Relaxed surfaces of ScIr (Pm-3m)

Miller indices refer to the conventional cell with roughly a = 3.2 Å. A slab's termination, or an adsorbate's site, needn't be the most stable one. Unless it was free, the lattice is the bulk crystal's, which may come from another functional.

A (100) slab (10 Ir and 10 Sc atoms), relaxed in r2SCAN:
20
Lattice="4.5424 0 0 0 4.5424 0 0 0 30.9599" pbc="T T F"
Ir 2.271 0 7.745
Sc 0 0 9.007
Sc 2.271 2.271 9.007
Ir 0 2.271 10.624
Ir 2.271 0 10.673
Sc 0 0 12.249
Sc 2.271 2.271 12.249
Ir 2.271 0 13.867
Ir 0 2.271 13.876
Sc 0 0 15.48
Sc 2.271 2.271 15.48
Ir 2.271 0 17.084
Ir 0 2.271 17.093
Sc 0 0 18.711
Sc 2.271 2.271 18.711
Ir 2.271 0 20.336
Ir 0 2.271 20.287
Sc 0 0 21.953
Sc 2.271 2.271 21.953
Ir 0 2.271 23.215
